Relaxed structures: Im-3m Na(100) on C2/m Ni3Sn4(100)

5 cells of Na(100) on 4 of Ni3Sn4(100), with [001] along [010]; the film is strained by −0.5% and −3.4% in the plane and +3.2% along its normal. The learned potential PET-MAD placed the film on the substrate, for up to three pairs of terminations. DFT then relaxed up to 6 Å on each side of the interface, with the rest of the substrate held and the rest of the film rigid, and the same atoms of each slab alone.

The interface (Na30Ni24Sn32), relaxed in r2SCAN+rVV10:
86
Lattice="4.0406 0 0 0 20.8021 0 0 0 36" pbc="T T F"
Sn 2.019 3.26 6.539
Sn 2.019 8.461 6.539
Sn 2.019 13.661 6.539
Sn 2.019 18.862 6.539
Ni 4.039 2.052 7.456
Ni 4.039 7.253 7.456
Ni 4.039 12.453 7.456
Ni 4.039 17.654 7.456
Sn 2.02 0.588 8.121
Sn 2.02 5.788 8.121
Sn 2.02 10.989 8.121
Sn 2.02 16.189 8.121
Sn 4.04 3.597 9.336
Sn 4.04 8.798 9.336
Sn 4.04 13.998 9.336
Sn 4.04 19.199 9.336
Ni 4.039 0.982 9.881
Ni 4.039 6.183 9.881
Ni 4.039 11.383 9.881
Ni 4.039 16.584 9.881
Ni 2.02 4.711 10.65
Ni 2.02 9.911 10.65
Ni 2.02 15.112 10.65
Ni 2.02 20.312 10.65
Sn 2.017 2.104 11.164
Sn 2.017 7.305 11.164
Sn 2.017 12.505 11.164
Sn 2.017 17.706 11.164
Sn 4.04 15.438 12.349
Sn 4.04 20.644 12.346
Sn 4.04 5.042 12.353
Sn 4.04 10.238 12.362
Ni 2.02 3.636 13.139
Ni 2.02 14.041 13.144
Ni 2.02 19.245 13.133
Ni 2.019 8.839 13.17
Sn 0 2.263 14.008
Sn 4.04 7.459 14.023
Sn 0 12.664 14.011
Sn 0 17.877 13.996
Sn 2.02 5.018 15.274
Sn 2.02 10.251 15.334
Sn 2.022 15.469 15.261
Sn 2.021 20.639 15.265
Ni 2.02 2.478 15.668
Ni 2.02 7.684 15.701
Ni 2.02 12.934 15.658
Ni 2.02 18.112 15.652
Ni 0.001 0.976 16.259
Ni 0 6.158 16.264
Ni 0 11.437 16.295
Ni 0.001 16.625 16.259
Sn 4.04 8.691 17.119
Sn 0.001 14.03 17.124
Sn 0.002 19.151 17.144
Sn 0 3.471 17.153
Na 2.022 0.919 18.329
Na 2.02 5.789 18.344
Na 2.023 16.776 18.328
Na 2.02 11.939 18.393
Na 2.019 8.902 19.467
Na 0.003 3.1 20.424
Na 0.007 14.641 20.39
Na 0.007 19.272 20.405
Na 0.001 6.724 21.248
Na 4.038 11.046 21.317
Na 2.029 0.633 22.764
Na 2.029 17.107 22.755
Na 2.024 4.574 23.134
Na 2.025 13.218 23.142
Na 2.021 8.864 23.25
Na 0.006 2.638 25.272
Na 0.006 6.799 25.272
Na 0.006 10.959 25.272
Na 0.006 15.119 25.272
Na 0.006 19.28 25.272
Na 2.017 0.547 27.417
Na 2.017 4.707 27.417
Na 2.017 8.868 27.417
Na 2.017 13.028 27.417
Na 2.017 17.189 27.417
Na 4.039 2.63 29.594
Na 4.039 6.791 29.594
Na 4.039 10.951 29.594
Na 4.039 15.112 29.594
Na 4.039 19.272 29.594

The strained slab of Im-3m Na(100) alone (Na30), relaxed in r2SCAN+rVV10:
30
Lattice="4.0406 0 0 0 20.8021 0 0 0 24" pbc="T T F"
Na 2.013 0.548 6.606
Na 2.052 4.704 6.583
Na 2.01 8.883 6.603
Na 2.018 13.048 6.604
Na 2.029 17.199 6.582
Na 0.011 2.642 8.828
Na 0.009 6.783 8.812
Na 0.001 10.961 8.832
Na 0.009 15.13 8.831
Na 0.01 19.258 8.828
Na 2.026 0.554 10.952
Na 2.033 4.72 10.963
Na 2.023 8.86 10.951
Na 2.021 13.04 10.959
Na 2.031 17.202 10.976
Na 0.009 2.639 13.096
Na 0.009 6.799 13.096
Na 0.009 10.96 13.096
Na 0.009 15.12 13.096
Na 0.009 19.28 13.096
Na 2.02 0.547 15.241
Na 2.02 4.708 15.241
Na 2.02 8.868 15.241
Na 2.02 13.029 15.241
Na 2.02 17.189 15.241
Na 0.001 2.631 17.418
Na 0.001 6.791 17.418
Na 0.001 10.952 17.418
Na 0.001 15.112 17.418
Na 0.001 19.273 17.418

The interface (Na30Ni24Sn32), relaxed in r2SCAN+rVV10:
86
Lattice="4.0406 0 0 0 20.8021 0 0 0 36" pbc="T T F"
Sn 4.038 3.752 6.542
Sn 4.038 8.953 6.542
Sn 4.038 14.153 6.542
Sn 4.038 19.354 6.542
Ni 0 1.063 7.326
Ni 0 6.263 7.326
Ni 0 11.464 7.326
Ni 0 16.665 7.326
Ni 2.018 4.776 7.998
Ni 2.018 9.976 7.998
Ni 2.018 15.177 7.998
Ni 2.018 20.377 7.998
Sn 2.018 2.205 8.294
Sn 2.018 7.406 8.294
Sn 2.018 12.607 8.294
Sn 2.018 17.807 8.294
Sn 4.04 4.99 9.613
Sn 4.04 10.19 9.613
Sn 4.04 15.391 9.613
Sn 4.04 20.591 9.613
Ni 2.02 3.611 10.446
Ni 2.02 8.811 10.446
Ni 2.02 14.012 10.446
Ni 2.02 19.212 10.446
Sn 0 2.22 11.254
Sn 0 7.42 11.254
Sn 0 12.621 11.254
Sn 0 17.822 11.254
Sn 2.02 15.553 12.445
Sn 2.02 20.757 12.447
Sn 2.02 5.145 12.477
Sn 2.02 10.337 12.465
Ni 2.02 2.52 12.914
Ni 2.02 7.706 12.929
Ni 2.02 12.923 12.901
Ni 2.02 18.118 12.895
Ni 0 1.058 13.788
Ni 0 6.251 13.839
Ni 0 11.467 13.767
Ni 0 16.659 13.776
Sn 0 14.034 14.218
Sn 0 19.212 14.203
Sn 0 3.621 14.266
Sn 0 8.817 14.259
Sn 2.02 1.41 15.496
Sn 2.02 11.928 15.486
Sn 2.02 17.081 15.496
Sn 2.02 6.642 15.562
Ni 0 10.419 16.094
Ni 0 15.574 16.097
Ni 0 20.711 16.096
Ni 0 5.129 16.202
Sn 2.021 3.888 17.213
Sn 2.02 9.393 17.246
Sn 2.021 14.478 17.233
Sn 2.02 19.582 17.25
Na 0 7.334 18.115
Na 0.001 12.287 18.226
Na 0 17.276 18.302
Na 0.003 1.371 18.372
Na 0.001 4.491 19.487
Na 2.02 10.212 20.409
Na 2.013 14.739 20.439
Na 2.017 19.39 20.502
Na 2.022 2.327 21.229
Na 2.021 6.763 21.208
Na 0 12.672 22.791
Na 4.04 16.975 22.787
Na 4.04 0.195 23.132
Na 0.002 4.535 23.195
Na 0.001 8.811 23.183
Na 2.021 2.411 25.241
Na 2.021 6.571 25.241
Na 2.021 10.732 25.241
Na 2.021 14.892 25.241
Na 2.021 19.052 25.241
Na 4.032 0.32 27.386
Na 4.032 4.48 27.386
Na 4.032 8.64 27.386
Na 4.032 12.801 27.386
Na 4.032 16.961 27.386
Na 2.013 2.403 29.563
Na 2.013 6.564 29.563
Na 2.013 10.724 29.563
Na 2.013 14.884 29.563
Na 2.013 19.045 29.563

The interface (Na30Ni24Sn32), relaxed in r2SCAN+rVV10:
86
Lattice="4.0406 0 0 0 20.8021 0 0 0 35.84" pbc="T T F"
Sn 2.018 0.593 6.571
Sn 2.018 5.794 6.571
Sn 2.018 10.994 6.571
Sn 2.018 16.195 6.571
Sn 4.037 3.583 7.506
Sn 4.037 8.783 7.506
Sn 4.037 13.984 7.506
Sn 4.037 19.184 7.506
Ni 4.037 1.033 8.289
Ni 4.037 6.234 8.289
Ni 4.037 11.434 8.289
Ni 4.037 16.635 8.289
Ni 2.02 4.712 9.023
Ni 2.02 9.912 9.023
Ni 2.02 15.113 9.023
Ni 2.02 20.313 9.023
Sn 2.018 2.146 9.469
Sn 2.018 7.347 9.469
Sn 2.018 12.547 9.469
Sn 2.018 17.748 9.469
Sn 4.04 4.986 10.638
Sn 4.04 10.187 10.638
Sn 4.04 15.387 10.638
Sn 4.04 20.588 10.638
Ni 2.019 3.622 11.515
Ni 2.019 8.822 11.515
Ni 2.019 14.023 11.515
Ni 2.019 19.223 11.515
Sn 0 2.222 12.366
Sn 4.039 7.425 12.361
Sn 4.039 12.629 12.363
Sn 4.04 17.819 12.385
Sn 2.019 5.125 13.52
Sn 2.018 10.313 13.504
Sn 2.019 15.503 13.541
Sn 2.021 20.709 13.553
Ni 2.02 2.586 14.09
Ni 2.018 7.775 14.086
Ni 2.018 12.962 14.082
Ni 2.02 18.152 14.098
Ni 0.001 1.076 14.706
Ni 4.038 6.271 14.707
Ni 4.038 11.453 14.694
Ni 4.04 16.64 14.749
Sn 0 3.667 15.491
Sn 4.038 8.848 15.499
Sn 4.039 14.033 15.524
Sn 0 19.237 15.502
Sn 2.018 6.549 16.418
Sn 2.017 11.632 16.355
Sn 2.02 16.871 16.426
Sn 2.023 1.429 16.451
Ni 0.003 0.258 17.154
Ni 4.038 5.437 17.2
Ni 4.037 10.601 17.236
Ni 0 15.753 17.322
Na 2.022 19.539 18.287
Na 2.013 8.931 18.415
Na 2.024 13.784 18.381
Na 2.014 3.925 18.464
Na 2.017 16.669 19.502
Na 4.025 1.512 19.791
Na 4.027 6.452 19.986
Na 4.027 11.062 20.204
Na 0.001 14.622 21.15
Na 0.001 19.001 21.165
Na 2.014 4.251 22.417
Na 2.01 8.518 22.541
Na 2.014 0.477 22.84
Na 2.016 12.471 22.971
Na 2.019 16.829 23.128
Na 4.036 2.269 25.071
Na 4.036 6.429 25.071
Na 4.036 10.59 25.071
Na 4.036 14.75 25.071
Na 4.036 18.911 25.071
Na 2.006 0.178 27.216
Na 2.006 4.338 27.216
Na 2.006 8.498 27.216
Na 2.006 12.659 27.216
Na 2.006 16.819 27.216
Na 4.028 2.261 29.393
Na 4.028 6.422 29.393
Na 4.028 10.582 29.393
Na 4.028 14.742 29.393
Na 4.028 18.903 29.393
